Relaxed point defects in GeAs (C2/m)

Each is one defect in a periodic cell, named by the atoms that it adds and removes. Nearby atoms may have rearranged, and its site needn't be the most stable one. Unless it was free, the lattice is the bulk crystal's, which may come from another functional.

P in place of one Ge atom (As24Ge23P, charge -1), relaxed in r2SCAN+rVV10:
48
Lattice="2.5299 7.4994 -7.5468 -2.5299 7.4994 7.5468 10.955 1.8749 0.129" pbc="T T T"
As 4.279 9.338 -5.83
As 11.03 9.362 -5.601
As 7.421 7.732 -5.149
As 5.967 5.58 -2.351
As 5.944 9.341 -2.43
As 5.994 13.08 -2.434
As 2.537 3.772 -1.827
As 2.457 11.197 -1.818
As 9.382 11.22 -1.764
As 9.316 3.744 -1.713
As 2.523 7.443 -1.69
As 9.413 7.527 -1.728
Ge 7.019 7.487 -1.219
Ge 6.993 11.195 -1.223
Ge 3.871 13.103 -1.166
Ge 6.944 3.718 -1.09
Ge 3.908 9.368 -1.059
Ge 3.959 5.581 -0.953
Ge 9.799 5.628 -0.203
Ge 9.755 13.131 -0.24
Ge 9.807 9.383 -0.143
Ge 1.173 14.965 0.214
Ge 1.203 3.749 0.259
Ge 1.144 11.229 0.294
Ge 1.192 7.461 0.402
P 4 2.056 1.164
Ge 7.054 7.501 1.247
Ge 7.042 11.245 1.227
Ge 7.03 15.045 1.195
Ge 3.922 13.22 1.301
Ge 7.062 3.801 1.408
Ge 3.945 9.457 1.396
Ge 4.021 5.577 1.541
As 1.531 13.133 1.811
As 1.579 5.554 1.899
As 8.555 5.672 1.931
As 1.55 9.399 1.888
As 8.438 13.147 1.889
As 8.463 9.38 1.961
As 4.984 11.38 2.539
As 4.998 7.59 2.579
As 5.302 4.128 3.057
As 3.409 9.377 5.149
As -0.14 7.406 5.606
As 6.847 7.515 5.769
Ge 4.464 7.486 6.287
Ge 1.286 9.26 6.378
Ge 7.236 9.373 7.353

P in place of one Ge atom (As48Ge47P, charge +1), relaxed in r2SCAN+rVV10:
96
Lattice="2.5299 11.2492 -7.5468 -10.955 9.3743 -0.129 8.425 9.3743 7.6758" pbc="T T T"
Ge -1.381 13.121 -6.452
Ge -1.375 16.869 -6.466
Ge -4.483 15.01 -6.323
Ge -4.491 18.747 -6.348
As -6.87 18.744 -5.824
As 0.042 11.252 -5.741
As 4.227 13.13 -5.725
As 0.036 14.992 -5.741
As -3.494 20.717 -5.232
As -3.444 13.128 -5.146
As -3.431 16.895 -5.141
As -4.983 15.012 -2.552
As -4.975 11.25 -2.544
As -4.986 18.752 -2.549
As -4.987 22.502 -2.541
As 5.981 16.885 -2.41
As -1.545 9.362 -1.874
As -8.458 13.138 -1.927
As -1.546 13.122 -1.867
As -1.553 16.858 -1.862
As -1.558 20.611 -1.886
As -1.558 24.374 -1.881
As -1.536 5.613 -1.848
As 2.473 7.508 -1.812
As 2.496 11.249 -1.803
As 2.492 15.001 -1.808
As 2.497 18.753 -1.814
As 2.499 22.51 -1.804
Ge -3.931 9.36 -1.393
Ge -3.934 13.137 -1.387
Ge -3.94 16.883 -1.369
Ge -3.944 20.623 -1.37
Ge -7.059 11.246 -1.283
Ge -7.044 15.024 -1.243
Ge 7.011 15.002 -1.237
Ge 7.023 18.756 -1.231
Ge 3.907 9.37 -1.102
Ge 3.906 13.125 -1.096
Ge 3.908 16.875 -1.104
Ge 3.908 20.626 -1.104
Ge -1.179 3.732 -0.298
Ge -1.186 7.499 -0.309
Ge -1.164 11.241 -0.33
Ge -1.175 14.99 -0.306
Ge -1.168 18.744 -0.332
Ge -1.171 22.491 -0.343
Ge -1.178 26.238 -0.322
Ge 9.776 20.626 -0.17
Ge -9.768 9.359 0.172
Ge 1.187 3.774 0.301
Ge 1.169 7.517 0.307
Ge 1.185 11.255 0.305
Ge 1.183 15.003 0.305
Ge 1.184 18.752 0.294
Ge 1.179 22.499 0.299
Ge 1.173 26.242 0.297
Ge -3.902 9.394 1.046
P -7.004 11.248 1.121
Ge -3.9 13.106 1.052
Ge -3.905 16.865 1.077
Ge -3.898 20.62 1.079
Ge -7.026 14.997 1.201
Ge 7.056 14.986 1.21
Ge 7.058 18.749 1.217
Ge 3.948 16.867 1.345
Ge 3.946 20.625 1.343
Ge 3.943 9.358 1.352
Ge 3.95 13.113 1.352
As -2.52 7.509 1.8
As -2.483 11.246 1.778
As -2.512 14.979 1.803
As 1.558 16.882 1.845
As -2.486 18.735 1.775
As 1.557 20.625 1.844
As -2.474 22.487 1.774
As 1.553 24.375 1.849
As 1.55 5.637 1.856
As 1.556 9.382 1.857
As 1.56 13.128 1.85
As 8.467 16.862 1.914
As -6.025 13.025 2.316
As 4.995 7.469 2.533
As 4.995 11.231 2.526
As 4.993 14.99 2.525
As 4.988 18.747 2.52
As 3.448 9.378 5.138
As 3.444 13.122 5.133
As 3.448 16.86 5.121
As -0.05 14.998 5.73
As -4.065 16.875 5.691
As -0.035 18.737 5.746
As 6.876 11.242 5.825
Ge 4.481 11.249 6.32
Ge 4.493 14.986 6.308
Ge 1.38 13.132 6.448
Ge 1.384 16.85 6.431

P in place of one Ge atom (As24Ge23P, charge -1), loosely relaxed in HSE06:
48
Lattice="2.5299 7.4994 -7.5468 -2.5299 7.4994 7.5468 10.955 1.8749 0.129" pbc="T T T"
As 4.283 9.327 -5.861
As 11.012 9.363 -5.62
As 7.404 7.736 -5.178
As 5.947 9.336 -2.415
As 5.999 13.079 -2.422
As 5.97 5.585 -2.329
As 2.567 3.771 -1.798
As 2.47 11.204 -1.811
As 9.315 3.739 -1.703
As 2.538 7.45 -1.687
As 9.41 7.53 -1.704
As 9.389 11.227 -1.748
Ge 7.022 7.488 -1.204
Ge 7.004 11.193 -1.23
Ge 3.882 13.103 -1.158
Ge 6.951 3.725 -1.079
Ge 3.913 9.375 -1.05
Ge 3.966 5.595 -0.933
Ge 9.799 5.624 -0.198
Ge 9.758 13.132 -0.229
Ge 9.813 9.391 -0.141
Ge 1.168 14.955 0.201
Ge 1.212 3.752 0.257
Ge 1.157 11.229 0.289
Ge 1.208 7.471 0.392
P 3.993 2.059 1.15
Ge 7.032 7.491 1.25
Ge 7.022 11.247 1.211
Ge 7.016 15.05 1.185
Ge 3.925 13.22 1.296
Ge 7.048 3.803 1.408
Ge 3.943 9.448 1.393
Ge 4.025 5.574 1.55
As 1.542 13.131 1.796
As 1.589 5.563 1.881
As 8.541 5.669 1.914
As 1.555 9.402 1.881
As 8.438 9.377 1.927
As 8.415 13.148 1.867
As 4.968 11.373 2.523
As 4.983 7.585 2.583
As 5.316 4.156 3.067
As 3.414 9.381 5.174
As -0.133 7.393 5.613
As 6.843 7.503 5.776
Ge 4.467 7.483 6.289
Ge 1.287 9.242 6.383
Ge 7.224 9.362 7.352
